Relaxed structures from a DFT study of cleavage through a sheet of Y on Al sites in the (10-10) plane of AlN (P63mc); wurtzite structure, 1.62 Y per nm² or 1 per 4 primitive cells of the plane, neutral cell, cut between atomic planes 1.79 Å apart, with Al and N outermost on both sides

They can include metastable forms, forms that only their symmetry keeps from distorting, and reference structures, such as a clean host or a free molecule. Many lattices were held, and may come from another functional. Learned potentials proposed many of the starting structures, and made any amorphous part.

A slab (31 Al, 32 N and 1 Y atoms), relaxed in r2SCAN with the first 16 atoms held:
64
Lattice="6.2097 -4.9754 0 6.2097 4.9754 0 0 0 21.5" pbc="T T F"
N 6.21 -4.375 9.835
Al 3.105 -2.476 9.835
Al 6.21 -2.476 9.835
Al 9.314 -2.476 9.835
N 3.105 0.6 9.835
N 6.21 0.6 9.835
N 9.314 0.6 9.835
Al 6.21 2.499 9.835
Al 6.21 -4.964 11.628
N 3.105 -1.887 11.628
N 6.21 -1.887 11.628
N 9.314 -1.887 11.628
Al 3.105 0.011 11.628
Al 6.21 0.011 11.628
Al 9.314 0.011 11.628
N 6.21 3.088 11.628
N 3.105 -2.375 6.306
N 6.21 -2.376 6.305
N 9.315 -2.375 6.306
N 6.21 2.6 6.306
Al 6.21 -4.103 6.574
Al 3.105 0.873 6.574
Al 6.21 0.873 6.574
Al 9.314 0.873 6.574
Al 4.657 -1.785 7.027
Al 7.762 -1.785 7.027
Al 4.657 3.19 7.028
Al 7.762 3.19 7.028
N 1.552 0.107 7.106
N 4.657 0.107 7.106
N 7.762 0.107 7.106
N 10.867 0.107 7.106
N 4.657 -1.899 8.981
N 7.762 -1.899 8.981
Al 1.552 -0.028 9.021
Al 4.657 -0.029 9.021
Al 7.762 -0.029 9.021
Al 10.867 -0.028 9.021
N 4.658 3.077 8.983
N 7.762 3.077 8.983
Al 4.673 -2.496 12.515
Al 7.747 -2.496 12.515
N 1.55 0.587 12.517
N 4.658 0.606 12.502
N 7.761 0.606 12.502
N 10.869 0.587 12.517
Al 4.66 2.495 12.467
Al 7.76 2.495 12.467
N 4.581 -1.852 14.298
N 7.838 -1.852 14.298
Al 4.62 0.017 14.349
Al 7.799 0.017 14.349
N 4.696 3.089 14.309
N 7.724 3.089 14.309
Al 1.52 0.036 14.397
Al 10.899 0.036 14.397
Al 6.21 2.298 14.949
Al 3.145 2.353 14.891
Al 9.275 2.353 14.891
N 6.21 -4.394 15.228
N 6.21 0.521 15.176
N 3.093 0.614 15.17
N 9.327 0.614 15.17
Y 6.21 -2.36 15.703

A periodic cell of the crystal with a sheet of the guest (31 Al, 32 N and 1 Y atoms), relaxed in r2SCAN with its height free:
64
Lattice="6.2097 -4.9754 0 6.2097 4.9754 0 0 0 10.8754" pbc="T T T"
N 3.119 -1.885 0.892
N 9.303 -1.885 0.892
Al 3.1 0.021 0.901
Al 9.322 0.021 0.901
N 6.211 3.025 0.912
Al 6.211 4.923 0.918
Al 6.211 0.062 0.98
N 6.211 -1.793 1.184
N 1.544 0.595 1.816
N 4.629 0.619 1.832
N 7.794 0.619 1.832
N 10.878 0.595 1.816
Al 4.644 2.502 1.819
Al 7.779 2.502 1.819
Al 4.643 -2.469 1.885
Al 7.78 -2.469 1.885
Al 1.551 0.018 3.623
Al 4.65 0.011 3.628
Al 7.772 0.011 3.628
Al 10.871 0.018 3.623
N 4.666 3.095 3.608
N 7.757 3.095 3.608
N 4.635 -1.886 3.668
N 7.787 -1.886 3.668
N 6.211 -4.368 4.534
Al 6.211 -2.468 4.54
N 3.102 0.604 4.527
N 6.211 0.599 4.522
N 9.32 0.604 4.527
Al 3.131 2.499 4.525
Al 6.211 2.504 4.518
Al 9.292 2.499 4.525
Al 6.211 -4.954 6.335
N 3.071 -1.882 6.293
N 6.211 -1.894 6.348
N 9.351 -1.882 6.293
Al 3.103 0.012 6.322
Al 6.211 0.013 6.327
Al 9.32 0.012 6.322
N 6.211 3.1 6.315
Al 4.606 -2.469 7.195
Al 7.816 -2.469 7.195
N 4.658 0.617 7.211
N 7.764 0.617 7.211
Al 4.669 2.503 7.218
Al 7.753 2.503 7.218
N 1.558 0.595 7.255
N 10.865 0.595 7.255
N 4.431 -1.79 8.91
N 7.991 -1.79 8.91
Al 1.558 -0.059 9.045
Al 10.865 -0.059 9.045
Al 4.601 0.063 9.012
Al 7.822 0.063 9.012
N 4.691 3.021 9.035
N 7.732 3.021 9.035
N 6.211 -4.593 9.974
Y 6.211 -2.39 9.978
N 6.211 0.507 9.975
N 3.073 0.613 9.976
N 9.35 0.613 9.976
Al 3.151 2.503 9.95
Al 6.211 2.467 9.971
Al 9.271 2.503 9.95
